Relaxed surfaces of V2CAs (P63/mmc)

Miller indices refer to the conventional cell with roughly a = 3.1 Å, c = 11.3 Å. A slab's termination, or an adsorbate's site, needn't be the most stable one. Unless it was free, the lattice is the bulk crystal's, which may come from another functional.

A (0001) slab (4 As, 4 C and 8 V atoms), relaxed in RPBE:
16
Lattice="3.1265 0 0 0 5.4152 0 0 0 26.0381" pbc="T T F"
As 1.563 0.792 7.258
V 0 1.753 9.109
V 1.563 4.592 9.179
C 0 0.027 10.145
C 1.563 2.713 10.115
V 1.563 0.941 11.23
V 0 3.604 11.188
As 0 1.824 13.028
As 1.563 4.531 13.01
V 0 3.648 14.808
V 1.563 0.897 14.85
C 0 0.006 15.923
C 1.563 2.734 15.894
V 0 1.884 16.859
V 1.563 4.461 16.929
As 0 3.5 18.78

A (0001) slab with O added as an adsorbate (8 As, 8 C, 1 O and 16 V atoms), relaxed in RPBE with the first 22 atoms held:
33
Lattice="3.1265 5.4152 0 -3.1265 5.4152 0 0 0 26.0381" pbc="T T F"
As -1.563 6.207 6.008
As 1.563 6.207 6.008
V 0 1.753 7.859
V -1.563 4.592 7.929
V 1.563 4.592 7.929
V 0 7.168 7.859
C 0 0.027 8.895
C -1.563 2.713 8.865
C 1.563 2.713 8.865
C 0 5.442 8.895
V 0 3.604 9.938
V 0 9.02 9.938
V -1.563 6.356 9.98
V 1.563 6.356 9.98
As 0 1.824 11.778
As -1.563 4.531 11.76
As 1.563 4.531 11.76
As 0 7.239 11.778
V 0 3.648 13.558
V -1.563 6.312 13.6
V 1.563 6.312 13.6
V 0 9.063 13.558
C -1.563 2.744 14.602
C -3.112 5.417 14.63
C -0.015 5.417 14.63
C 1.563 2.728 14.656
V -1.563 4.462 15.627
V -0.145 1.82 15.673
V 1.564 4.685 15.741
V 0.144 7.236 15.673
O 1.563 6.376 16.751
As -0.185 3.608 17.575
As 0.184 9.023 17.574
